Relaxed point defects in ZrGePd (F-43m)

Each is one defect in a periodic cell, named by the atoms that it adds and removes. Nearby atoms may have rearranged, and its site needn't be the most stable one. Unless it was free, the lattice is the bulk crystal's, which may come from another functional.

One Zr vacancy (Ge16Pd16Zr15, charge -2, atomic moments summing to 1.4 μB), relaxed in r2SCAN+rVV10:
47
Lattice="-6.1149 6.1149 -6.1149 6.1149 6.1149 -6.1149 -6.1149 -6.1149 -6.1149" pbc="T T T"
Zr -6.103 3.096 -15.323
Zr -3.088 6.102 -15.315
Pd -7.625 1.552 -13.778
Pd -4.564 4.566 -13.744
Zr -3.029 9.199 -12.257
Zr -6.118 0.004 -12.23
Ge -3.064 0.003 -12.228
Zr -3.027 3.035 -12.212
Ge -6.113 3.056 -12.232
Ge -3.056 6.115 -12.229
Pd -7.626 -1.545 -10.683
Pd -10.711 1.487 -10.746
Pd -4.606 1.551 -10.682
Pd -7.66 4.567 -10.723
Pd -1.548 4.605 -10.675
Ge -6.113 0.001 -9.178
Zr -3.026 0.022 -9.2
Ge -0.003 0.001 -9.184
Ge -9.191 3.031 -9.201
Zr 0.001 3.025 -9.209
Ge -0.001 6.118 -9.168
Zr -6.105 -3.089 -9.136
Zr -6.129 3.093 -9.139
Ge -3.081 3.09 -9.143
Zr -3.086 6.138 -9.145
Ge 3.082 9.141 -9.143
Pd -4.562 -1.51 -7.67
Pd -7.661 1.507 -7.666
Pd 1.508 4.57 -7.662
Pd -1.547 1.557 -7.629
Pd -4.622 4.643 -7.589
Pd 4.605 7.59 -7.599
Ge -6.117 -3.069 -6.117
Zr -3.088 -3.081 -6.13
Zr -6.113 -0.005 -6.116
Ge -3.055 0.003 -6.117
Zr 0.001 0.003 -6.121
Ge -6.113 3.047 -6.118
Zr -3.087 3.087 -6.095
Ge -0.001 3.065 -6.115
Ge -3.056 6.114 -6.12
Pd -4.567 1.509 -4.566
Pd 1.548 1.554 -4.607
Pd 4.61 4.634 -4.646
Ge 0.002 0.001 -3.067
Ge 3.083 3.09 -3.091
Zr -3.029 -0.024 -3.034

One Ge vacancy (Ge15Pd16Zr16, charge -4), relaxed in r2SCAN+rVV10:
47
Lattice="-6.1149 6.1149 -6.1149 6.1149 6.1149 -6.1149 -6.1149 -6.1149 -6.1149" pbc="T T T"
Pd -7.648 1.534 -13.755
Pd -4.578 4.593 -13.77
Pd -1.483 7.584 -13.703
Zr -6.149 0.033 -12.2
Ge -3.076 0.012 -12.221
Ge -6.112 3.071 -12.235
Zr -3.057 3.058 -12.231
Ge -3.039 6.103 -12.22
Pd -10.745 1.468 -10.766
Pd -7.649 -1.524 -10.697
Pd -4.604 1.545 -10.69
Pd -1.509 4.568 -10.688
Pd -1.537 10.692 -10.713
Ge -6.113 0 -9.164
Zr -3.058 0.003 -9.177
Ge -0.003 -0.003 -9.189
Zr -9.171 0.095 -9.177
Zr -6.236 3.056 -9.179
Ge -3.057 3.058 -9.176
Zr 0.122 3.058 -9.178
Zr -3.057 6.109 -9.177
Ge -0.001 6.116 -9.164
Zr 0 9.173 -9.176
Pd -1.509 1.548 -7.668
Pd -4.607 4.566 -7.669
Pd -4.581 -1.535 -7.64
Pd 1.482 4.646 -7.589
Zr 0.034 0.034 -6.153
Zr 3.056 3.056 -6.216
Zr -6.147 6.08 -6.153
Ge -6.118 -3.07 -6.122
Zr -6.082 -0.033 -6.085
Ge -3.039 0.016 -6.132
Ge -6.113 3.046 -6.117
Zr -3.057 3.059 -6.126
Ge -0.001 3.071 -6.118
Ge -3.076 6.1 -6.133
Zr -3.057 -3.058 -6.025
Pd -1.484 -1.468 -4.651
Pd -4.581 1.524 -4.582
Pd 1.536 1.537 -4.596
Zr -3.059 -0.095 -3.062
Ge 0.002 0.004 -3.074
Ge -3.057 3.058 -3.059
Zr 0 3.057 -3.061
Ge 3.058 3.059 -3.058
Pd -1.536 1.52 -1.54

One interstitial Zr atom (Ge16Pd16Zr17, charge +2, atomic moments summing to 1.5 μB), relaxed in r2SCAN+rVV10:
49
Lattice="-6.1149 6.1149 -6.1149 6.1149 6.1149 -6.1149 -6.1149 -6.1149 -6.1149" pbc="T T T"
Ge -6.085 6.086 -15.265
Pd -4.645 4.644 -13.816
Zr -3.179 3.166 -12.34
Zr -6.127 0.013 -12.216
Zr -9.16 3.043 -12.222
Ge -6.137 3.062 -12.234
Ge -3.06 6.131 -12.232
Zr -0.013 6.129 -12.218
Zr -3.045 9.158 -12.222
Pd -10.704 1.514 -10.716
Pd -4.584 1.526 -10.703
Zr -1.535 1.535 -10.694
Pd -1.526 4.58 -10.703
Pd -1.513 10.706 -10.718
Zr -9.16 0.008 -9.186
Ge -6.138 -0.005 -9.167
Zr -6.135 3.033 -9.197
Ge -9.16 3.057 -9.173
Ge -6.107 6.109 -9.201
Zr -3.028 6.14 -9.199
Ge 0.004 6.13 -9.167
Ge -3.056 9.163 -9.172
Zr -0.01 9.16 -9.184
Zr -3.179 -0.112 -9.062
Ge -3.092 3.089 -9.14
Zr 0.119 3.168 -9.061
Pd -4.54 4.543 -7.686
Pd -4.646 -1.587 -7.586
Pd -7.646 1.528 -7.647
Pd -1.525 1.526 -7.649
Pd 1.587 4.641 -7.587
Pd -1.526 7.643 -7.646
Zr -5.994 5.998 -6.231
Ge -6.086 -3.036 -6.143
Ge -3.061 -0.003 -6.099
Zr -0.012 0.011 -6.101
Ge -6.107 3.028 -6.12
Zr -3.029 3.03 -6.088
Ge 0.004 3.062 -6.099
Ge -3.027 6.104 -6.125
Ge 3.03 6.086 -6.142
Pd -1.531 -1.532 -4.587
Pd -4.585 1.525 -4.584
Pd 1.53 1.529 -4.589
Pd -1.526 4.583 -4.586
Zr -3.045 0.007 -3.071
Zr -0.01 3.045 -3.069
Ge -3.056 3.056 -3.066
Pd -1.513 1.51 -1.523

One interstitial Zr atom (Ge16Pd16Zr17, charge +3, atomic moments summing to 0.7 μB), relaxed in r2SCAN+rVV10:
49
Lattice="-6.1149 6.1149 -6.1149 6.1149 6.1149 -6.1149 -6.1149 -6.1149 -6.1149" pbc="T T T"
Ge -6.08 6.079 -15.261
Pd -4.633 4.634 -13.806
Pd -1.527 1.527 -13.747
Zr -3.176 3.173 -12.354
Zr -6.118 0.011 -12.219
Zr -9.153 3.031 -12.207
Ge -6.134 3.066 -12.236
Ge -3.067 6.143 -12.238
Zr -0.023 6.139 -12.208
Zr -3.046 9.162 -12.223
Pd -1.527 -1.518 -10.702
Pd -10.712 1.506 -10.723
Pd -4.567 1.528 -10.701
Zr -1.509 1.547 -10.682
Pd -7.644 4.583 -10.701
Pd -1.544 4.57 -10.72
Zr -9.153 0.022 -9.198
Ge -6.134 -0.007 -9.163
Zr -6.134 3.034 -9.194
Ge -9.158 3.057 -9.172
Ge -6.107 6.111 -9.197
Zr -3.028 6.137 -9.197
Ge 0.004 6.124 -9.17
Ge -3.06 9.149 -9.165
Zr -0.021 9.149 -9.189
Zr -3.176 -0.124 -9.056
Ge -3.091 3.087 -9.142
Zr 0.121 3.171 -9.058
Pd -1.544 1.509 -7.659
Pd -4.539 4.539 -7.69
Pd -4.633 -1.577 -7.595
Pd -7.644 1.527 -7.646
Pd 1.594 4.646 -7.583
Pd -1.525 7.642 -7.643
Ge -6.08 -3.031 -6.15
Zr -5.999 5.992 -6.237
Ge -3.067 -0.009 -6.085
Zr -0.023 0.02 -6.09
Ge -6.107 3.032 -6.118
Zr -3.028 3.032 -6.092
Ge 0.004 3.059 -6.105
Ge -3.025 6.099 -6.13
Ge 3.034 6.093 -6.137
Pd -4.585 1.527 -4.584
Pd 1.53 1.529 -4.587
Pd -1.525 4.586 -4.588
Zr -3.046 0.006 -3.066
Zr -0.021 3.04 -3.081
Ge -3.06 3.064 -3.08

Zr in place of one Pd atom (Ge16Pd15Zr17, charge +2), loosely relaxed in r2SCAN+rVV10:
48
Lattice="-6.1149 6.1149 -6.1149 6.1149 6.1149 -6.1149 -6.1149 -6.1149 -6.1149" pbc="T T T"
Ge -5.911 6.156 -15.333
Zr -2.954 5.731 -14.904
Pd -1.642 7.692 -13.753
Pd -4.72 4.453 -13.629
Zr -0.072 6.135 -12.255
Zr -12.093 0.046 -12.186
Zr -6.22 0.018 -12.212
Ge -3.054 0.031 -12.2
Ge -6.198 3.005 -12.179
Zr -3.039 3.005 -12.183
Ge -0.024 9.189 -12.238
Ge -3.113 6.092 -12.134
Pd -1.469 -1.47 -10.702
Zr -9.558 1.54 -10.722
Pd -4.637 1.524 -10.708
Pd -1.469 4.523 -10.708
Pd 1.459 7.642 -10.704
Zr -3.086 6.037 -9.262
Zr -3.039 0.049 -9.228
Ge -6.201 0.052 -9.227
Zr -6.22 3.033 -9.197
Ge -3.053 3.02 -9.212
Zr 0.141 3.003 -9.228
Ge -0.026 6.097 -9.169
Zr -0.071 9.148 -9.153
Ge 2.999 9.074 -9.152
Zr 3.027 6.199 -9.099
Ge 2.995 3.317 -8.91
Pd -4.723 -1.399 -7.78
Pd -1.469 1.523 -7.709
Pd -4.657 4.482 -7.749
Pd -1.647 7.589 -7.651
Pd -7.585 -4.586 -7.586
Pd 1.453 4.682 -7.549
Zr -2.933 -2.66 -6.514
Ge -3.119 5.847 -6.381
Zr -3.085 2.969 -6.193
Ge -5.908 -3.101 -6.075
Zr -0.071 -0.024 -6.095
Ge -3.113 0.102 -6.138
Ge -0.026 3.062 -6.134
Zr 3.027 3.131 -6.033
Pd 1.459 1.526 -4.591
Pd -1.646 4.578 -4.638
Pd -1.643 -1.523 -4.535
Ge 3 3.077 -3.162
Zr -0.073 3.076 -3.083
Ge -0.024 -0.007 -3.042

Zr in place of one Pd atom (Ge16Pd15Zr17, charge +4), relaxed in r2SCAN+rVV10:
48
Lattice="-6.1149 6.1149 -6.1149 6.1149 6.1149 -6.1149 -6.1149 -6.1149 -6.1149" pbc="T T T"
Pd -7.554 4.605 -16.761
Ge -9.16 3.05 -15.258
Ge -6.299 5.774 -14.95
Pd -7.695 1.533 -13.709
Pd -4.535 4.563 -13.741
Ge -9.346 0.01 -12.191
Zr -6.134 0.042 -12.201
Ge -3.005 0.053 -12.183
Ge -6.149 3.042 -12.217
Zr -3.026 3.056 -12.243
Ge -3.041 6.122 -12.249
Zr -2.992 9.192 -12.205
Zr -6.084 6.082 -12.128
Pd -1.462 4.573 -10.767
Pd -7.675 -1.49 -10.709
Pd -4.577 1.539 -10.715
Pd -7.699 4.528 -10.708
Pd -4.524 7.645 -10.689
Zr 0.466 1.482 -10.585
Ge -6.073 6.094 -9.255
Ge -6.128 0.014 -9.188
Zr -3.063 0.017 -9.194
Zr -9.182 0.066 -9.239
Zr -6.137 3.028 -9.214
Ge -3.019 3.005 -9.227
Ge 2.864 3.015 -9.179
Zr -2.994 6.093 -9.196
Ge 0.047 6.207 -9.161
Zr 0.034 9.073 -9.151
Zr -0.204 3.487 -8.747
Pd -4.471 4.47 -7.76
Pd -7.588 -4.538 -7.661
Pd -4.549 -1.49 -7.689
Pd -7.674 1.533 -7.682
Pd -1.444 1.462 -7.663
Pd 1.654 4.702 -7.523
Zr -6.252 5.762 -6.492
Ge -6.108 -2.886 -6.315
Zr -6.101 0.059 -6.165
Ge -3.048 -0.037 -6.113
Ge -6.063 2.97 -6.132
Zr -2.996 3.029 -6.138
Zr -3.179 -3.146 -6.033
Ge 0.052 3.065 -6.009
Pd -4.527 1.518 -4.601
Ge -3.043 3.073 -3.073
Zr 0.015 3.1 -3.125
Zr -3.001 0.01 -3.045

Zr in place of one Pd atom (Ge16Pd15Zr17, charge -1, atomic moments summing to 2.1 μB), loosely relaxed in r2SCAN+rVV10:
48
Lattice="-6.1149 6.1149 -6.1149 6.1149 6.1149 -6.1149 -6.1149 -6.1149 -6.1149" pbc="T T T"
Ge -6.106 6.11 -15.29
Zr -3.01 6.057 -15.238
Pd -4.595 4.547 -13.728
Pd -1.512 7.64 -13.734
Zr -9.046 3.17 -12.35
Zr -0.082 12.115 -12.306
Zr -6.117 -0.003 -12.225
Ge -3.062 0.013 -12.216
Ge -6.097 3.045 -12.22
Zr -3.053 3.058 -12.235
Zr -6.111 6.11 -12.235
Ge -3.067 6.12 -12.217
Zr -3.055 9.166 -12.231
Pd -4.585 1.53 -10.704
Pd -7.608 4.618 -10.69
Pd -1.554 4.616 -10.702
Pd -4.585 7.64 -10.7
Pd -1.553 10.655 -10.693
Ge -6.117 0.014 -9.189
Zr -3.043 0.004 -9.183
Zr -6.118 3.048 -9.174
Ge -3.06 3.043 -9.187
Ge -6.101 6.12 -9.183
Zr -3.056 6.108 -9.164
Ge 0.015 6.121 -9.182
Zr 0.003 9.168 -9.173
Zr -0.084 3.13 -9.065
Ge 3.062 3.061 -9.15
Pd -4.595 -1.471 -7.708
Pd -4.574 4.528 -7.69
Pd -1.494 7.625 -7.681
Pd -1.553 1.513 -7.606
Pd 1.543 4.627 -7.593
Ge -6.147 -3.006 -6.166
Zr -6.122 -0.005 -6.122
Ge -3.069 0.017 -6.109
Ge -6.107 3.028 -6.113
Zr -3.053 3.052 -6.115
Ge 0.01 3.05 -6.09
Ge -3.052 6.088 -6.122
Zr -4.597 -4.539 -4.638
Pd -4.586 1.523 -4.589
Pd -1.509 4.553 -4.589
Zr -3.054 -0.014 -3.056
Ge -3.066 3.041 -3.066
Ge 3.046 3.049 -3.077
Zr -0.007 3.057 -3.057
Pd -1.553 1.521 -1.561

Zr in place of one Pd atom (Ge16Pd15Zr17, charge -3, atomic moments summing to 0.7 μB), relaxed in r2SCAN+rVV10:
48
Lattice="-6.1149 6.1149 -6.1149 6.1149 6.1149 -6.1149 -6.1149 -6.1149 -6.1149" pbc="T T T"
Zr -6.127 3.068 -15.286
Zr -3.07 6.072 -15.243
Pd -4.612 4.537 -13.71
Pd -1.522 7.627 -13.713
Zr -0.037 12.182 -12.258
Zr -6.166 0.001 -12.215
Ge -3.081 0.002 -12.214
Ge -6.128 3.046 -12.217
Zr -3.052 3.045 -12.218
Ge -0.055 3.076 -12.247
Ge -3.084 6.106 -12.203
Zr -0.01 6.091 -12.218
Ge -0.016 9.148 -12.221
Pd -4.603 1.522 -10.697
Zr -10.673 1.554 -10.735
Pd -1.576 4.612 -10.687
Pd 1.509 7.638 -10.694
Ge -6.138 0.008 -9.179
Zr -3.043 0.002 -9.175
Ge -0.025 -0.011 -9.16
Zr -6.168 3.039 -9.176
Ge -3.079 3.042 -9.174
Ge -0.011 6.122 -9.17
Zr 3.027 6.09 -9.172
Ge 3.031 9.15 -9.162
Zr -6.125 -3.069 -9.148
Zr -0.033 3.081 -9.129
Ge 3.062 3.077 -9.126
Zr -3.086 6.112 -9.149
Pd -4.62 -1.475 -7.697
Pd -4.609 4.527 -7.688
Pd -1.511 7.635 -7.681
Pd 4.536 7.627 -7.673
Pd -1.572 1.527 -7.606
Pd 1.509 4.625 -7.589
Zr -3.043 -2.994 -6.177
Ge -3.08 0.017 -6.111
Zr -0.012 -0.001 -6.125
Ge -0.014 3.05 -6.089
Zr 3.027 3.045 -6.118
Zr -3.085 3.06 -6.106
Ge -3.049 6.064 -6.139
Pd -1.511 -1.492 -4.578
Pd 1.509 1.521 -4.578
Pd -1.521 4.54 -4.571
Pd 4.54 4.545 -4.587
Ge -0.012 -0.001 -3.064
Ge 3.035 3.056 -3.071

Zr in place of one Ge atom (Ge15Pd16Zr17, charge -2), relaxed in r2SCAN+rVV10:
48
Lattice="-6.1149 6.1149 -6.1149 6.1149 6.1149 -6.1149 -6.1149 -6.1149 -6.1149" pbc="T T T"
Pd -4.587 4.588 -13.766
Zr -3.058 3.057 -12.259
Zr -6.072 6.15 -12.27
Ge -9.194 0.01 -12.223
Zr -6.16 0.034 -12.2
Ge -6.098 3.063 -12.243
Ge -0.021 3.053 -12.244
Ge -3.039 6.128 -12.245
Pd -7.643 -1.526 -10.7
Pd -4.555 1.511 -10.724
Pd 1.424 1.504 -10.739
Pd -7.541 4.61 -10.739
Pd -1.562 4.603 -10.724
Pd -1.53 10.698 -10.703
Zr -9.173 0.021 -9.177
Ge -6.098 -0.006 -9.169
Zr -3.059 -0.022 -9.176
Ge -0.018 -0.007 -9.184
Zr -6 3.057 -9.179
Ge -3.058 3.058 -9.176
Zr -0.116 3.059 -9.177
Ge -6.1 6.122 -9.185
Zr -3.059 6.135 -9.176
Ge -0.017 6.123 -9.168
Zr 0 9.172 -9.176
Pd -4.588 -1.531 -7.646
Pd -7.539 1.504 -7.617
Pd -1.561 1.513 -7.632
Pd -4.556 4.6 -7.632
Pd 1.42 4.611 -7.616
Pd -1.529 7.645 -7.646
Zr 6.069 6.078 -6.155
Zr -3.059 -3.058 -6.111
Zr -6.071 -0.034 -6.084
Ge -3.038 -0.009 -6.108
Ge -6.098 3.052 -6.108
Zr -3.057 3.058 -6.096
Ge -0.018 3.064 -6.109
Zr 3.055 3.058 -6.128
Ge 3.036 6.103 -6.131
Pd -4.586 1.528 -4.585
Pd 1.528 1.531 -4.589
Zr -3.061 -3.058 -3.064
Zr -3.059 -0.021 -3.063
Ge -3.058 3.059 -3.059
Zr -0.002 3.058 -3.062
Ge 3.056 3.058 -3.059
Pd -1.529 1.526 -1.537

Pd in place of one Zr atom (Ge16Pd17Zr15, charge +1, atomic moments summing to 2.3 μB), relaxed in r2SCAN+rVV10:
48
Lattice="-6.1149 6.1149 -6.1149 6.1149 6.1149 -6.1149 -6.1149 -6.1149 -6.1149" pbc="T T T"
Zr -6.115 3.059 -15.287
Ge -6.114 6.111 -15.258
Zr -3.084 6.094 -15.284
Pd -4.575 4.559 -13.747
Ge -6.115 3.048 -12.229
Zr -3.034 3.047 -12.231
Ge -3.061 6.11 -12.23
Zr -0.006 6.106 -12.232
Zr -3.042 9.175 -12.244
Pd -10.727 1.485 -10.744
Pd -4.58 1.536 -10.694
Pd -7.662 4.567 -10.716
Pd -1.548 4.589 -10.679
Pd 1.533 7.626 -10.683
Pd -1.492 10.706 -10.728
Zr -6.115 -3.057 -9.172
Ge -6.116 0.002 -9.182
Zr -3.035 0 -9.182
Ge -9.193 3.029 -9.201
Zr 0.006 3.045 -9.185
Zr -6.13 3.061 -9.17
Ge -3.08 3.079 -9.152
Ge -6.103 6.099 -9.228
Zr -3.077 6.143 -9.177
Ge -0.005 6.108 -9.168
Ge 3.07 9.15 -9.159
Pd -4.576 -1.517 -7.671
Pd -7.662 1.515 -7.664
Pd 1.535 4.572 -7.659
Pd -1.548 1.552 -7.641
Pd -4.63 4.631 -7.602
Pd -1.531 7.647 -7.646
Zr -3.084 -3.054 -6.136
Ge -6.115 -3.029 -6.119
Ge -3.061 0 -6.12
Zr -0.006 -0.001 -6.125
Ge -6.102 3.004 -6.132
Zr -3.078 3.055 -6.088
Ge -0.006 3.063 -6.122
Ge -3.044 6.102 -6.129
Zr 0.013 6.114 -6.117
Ge 3.074 6.112 -6.119
Pd 6.106 6.115 -6.115
Pd 1.533 1.548 -4.605
Pd -1.531 4.585 -4.584
Zr -3.042 -0.014 -3.056
Ge 3.069 3.072 -3.08
Pd -1.491 1.5 -1.525

One Pd vacancy (Ge36Pd35Zr36, charge -2), relaxed in r2SCAN+rVV10:
107
Lattice="0 -6.1149 12.2298 12.2298 0 6.1149 -6.1149 12.2298 0" pbc="T T T"
Zr 0.183 0.184 0.194
Pd -1.51 4.561 1.543
Zr 2.879 0.188 2.863
Zr 0.178 2.872 2.865
Ge 0.012 0.015 3.033
Ge 6.09 0.009 3.047
Ge 3.039 3.038 3.032
Zr -3.04 6.097 3.049
Ge 0 6.094 3.05
Ge -3.064 9.187 3.046
Zr -0.013 9.192 3.051
Pd 1.541 -1.507 4.559
Pd -1.509 1.542 4.568
Pd 4.56 1.517 4.562
Pd 1.511 4.571 4.569
Pd -1.528 7.646 4.581
Pd 4.583 7.639 4.581
Pd 1.528 10.715 4.583
Zr 0.017 0.009 6.105
Ge 3.047 0.005 6.097
Zr 6.094 0.007 6.101
Ge 9.195 0.003 6.116
Zr -3.038 3.047 6.109
Zr 3.039 3.041 6.102
Ge 6.099 3.042 6.103
Zr 9.187 3.036 6.124
Ge -0.002 3.052 6.099
Ge -3.056 6.112 6.109
Zr 0.003 6.103 6.104
Ge 3.042 6.105 6.101
Zr 6.114 6.101 6.108
Ge 9.179 6.095 6.12
Ge -6.105 9.18 6.1
Zr -3.063 9.188 6.095
Ge -0.003 9.172 6.111
Zr 3.067 9.185 6.116
Ge 6.117 9.182 6.116
Pd 4.584 -1.529 7.643
Pd 7.629 1.524 7.64
Pd 4.575 4.58 7.636
Pd -4.581 7.647 7.619
Pd 1.524 7.649 7.641
Pd 7.647 7.618 7.641
Pd 4.606 10.717 7.625
Pd 1.523 1.529 7.668
Pd -1.536 4.593 7.652
Zr 0.021 -3.069 9.183
Ge 3.052 -3.064 9.185
Zr 6.103 -3.059 9.181
Ge 0.003 -0.01 9.185
Zr 3.048 -0.017 9.186
Ge 6.109 -0.004 9.17
Zr 9.188 0.01 9.155
Ge 9.194 3.044 9.163
Ge -3.067 3.059 9.182
Zr -0.006 3.062 9.186
Ge 3.047 3.056 9.174
Zr 6.109 3.051 9.17
Zr -3.07 6.13 9.186
Ge -0.014 6.128 9.179
Zr 3.057 6.116 9.169
Ge 6.114 6.104 9.164
Ge 3.062 9.179 9.158
Zr 6.136 9.182 9.153
Pd 1.542 -1.547 10.722
Pd 7.649 -1.523 10.697
Pd -1.531 1.528 10.716
Pd 4.581 1.528 10.704
Pd -4.596 4.602 10.72
Pd 1.522 4.601 10.71
Pd 7.65 4.574 10.697
Pd -1.549 7.666 10.722
Pd 4.595 7.65 10.688
Ge 6.092 -3.059 12.233
Zr 9.188 -3.051 12.224
Zr 0.014 -0.014 12.247
Ge 3.048 -0.021 12.239
Zr 6.108 -0.011 12.238
Ge 9.182 0.005 12.223
Ge 6.118 3.049 12.229
Zr -3.069 3.066 12.247
Ge -0.015 3.066 12.24
Zr 3.059 3.063 12.234
Ge -3.076 6.133 12.244
Zr -0.012 6.136 12.248
Ge 3.062 6.119 12.227
Zr 6.122 6.112 12.221
Ge 0.017 -3.081 12.254
Zr 2.88 -3.237 12.424
Pd 4.57 -1.545 13.744
Pd 7.665 -4.581 13.757
Pd 10.715 -1.527 13.76
Pd 1.523 1.549 13.763
Pd 7.649 1.527 13.761
Pd -1.552 4.612 13.772
Pd 4.594 4.587 13.757
Zr 6.108 -3.073 15.275
Ge 9.188 -3.07 15.289
Zr 3.044 -0.01 15.276
Ge 6.108 -0.013 15.278
Zr 9.181 -0.008 15.295
Ge 3.055 3.058 15.286
Zr 6.128 3.066 15.301
Zr 3.082 6.124 15.298
Ge 6.125 6.118 15.301
Pd 10.731 -4.601 16.834
Pd 7.647 -1.544 16.815

Pd in place of one Ge atom (Ge35Pd37Zr36, charge -4), relaxed in r2SCAN+rVV10:
108
Lattice="0 -6.1149 12.2298 12.2298 0 6.1149 -6.1149 12.2298 0" pbc="T T T"
Pd 1.423 1.426 1.418
Pd -1.514 4.595 1.52
Ge 0.002 -0.004 3.034
Zr 0.128 3.067 3.048
Zr 3.057 5.986 3.049
Zr -3.04 6.122 3.046
Ge -3.067 9.207 3.05
Zr -0.002 9.167 3.048
Zr 3.061 0.125 3.053
Pd 3.062 3.057 3.058
Ge -0.01 6.128 3.074
Ge 0.002 12.218 3.072
Pd 1.53 -1.512 4.581
Pd -1.497 1.542 4.583
Pd 4.586 7.618 4.573
Pd -1.558 7.677 4.592
Pd 1.549 10.667 4.582
Pd 4.696 1.423 4.689
Pd 1.426 4.692 4.688
Zr 3.066 3.06 5.99
Ge 0.001 -3.049 6.11
Zr 0.027 0.021 6.104
Ge 3.077 -0.003 6.121
Ge 9.175 -0.016 6.104
Ge 6.128 3.039 6.113
Zr -3.023 3.073 6.103
Ge 0 3.081 6.127
Zr 9.184 3.066 6.107
Ge -3.072 6.13 6.122
Ge 3.039 6.114 6.122
Zr 6.107 6.093 6.094
Zr 3.064 9.135 6.108
Ge 6.109 9.144 6.099
Zr -3.068 9.198 6.128
Ge -0.006 9.172 6.127
Zr 6.175 -0.056 6.168
Zr -0.05 6.17 6.165
Pd 1.538 1.539 7.636
Pd 4.591 4.59 7.631
Pd 7.642 7.635 7.633
Pd -4.596 7.653 7.648
Pd 4.577 10.67 7.634
Pd 4.588 -1.544 7.677
Pd 7.685 1.533 7.658
Pd -1.547 4.604 7.674
Pd 1.524 7.662 7.676
Ge 3.056 3.069 9.136
Zr 6.139 3.074 9.148
Ge 3.048 -3.06 9.213
Zr 6.118 -3.056 9.211
Zr 0 -3.045 9.182
Ge 0.008 0.005 9.168
Zr 3.056 0.008 9.175
Ge 6.133 0.007 9.168
Zr 9.218 0.006 9.171
Ge -3.049 3.051 9.173
Zr 0.009 3.059 9.17
Ge 9.219 3.068 9.169
Zr -3.067 6.13 9.199
Ge -0.009 6.124 9.198
Zr 3.063 6.109 9.17
Ge 6.116 6.116 9.164
Ge 3.066 9.165 9.177
Zr 6.126 9.173 9.171
Pd 1.53 -1.521 10.711
Pd 7.682 -1.515 10.687
Pd -1.515 1.524 10.705
Pd 4.597 1.563 10.667
Pd -4.593 4.556 10.676
Pd 1.525 4.594 10.71
Pd 7.656 4.602 10.696
Pd -1.535 7.648 10.728
Pd 4.593 7.642 10.706
Ge -0.009 -3.074 12.216
Zr 9.176 -3.056 12.237
Ge 6.126 -3.038 12.226
Zr 0.02 -0.01 12.242
Ge 3.078 0.012 12.213
Ge 9.203 0.016 12.221
Zr 6.172 0.058 12.173
Zr 3.056 3.045 12.223
Zr -3.051 3.056 12.229
Ge -0.002 3.056 12.234
Ge 6.125 3.075 12.211
Ge -3.081 6.104 12.225
Zr -0.01 6.127 12.249
Ge 3.052 6.117 12.228
Zr 6.12 6.115 12.229
Zr 3.054 -3.051 12.353
Pd 4.692 -1.421 13.648
Pd 7.678 1.555 13.743
Pd 4.587 4.582 13.745
Pd 7.636 -4.582 13.759
Pd 10.714 -1.515 13.751
Pd 1.532 1.519 13.756
Pd -1.532 4.596 13.757
Zr 5.998 -3.054 15.287
Ge 9.14 -3.053 15.273
Ge 6.128 0 15.259
Zr 9.177 0.001 15.285
Ge 3.061 3.013 15.275
Zr 6.107 3.032 15.273
Zr 3.041 6.1 15.272
Ge 6.103 6.106 15.267
Pd 10.678 -4.59 16.782
Pd 7.643 -1.526 16.809
Ge 9.175 -0.005 18.337
Zr 6.064 6.059 18.283
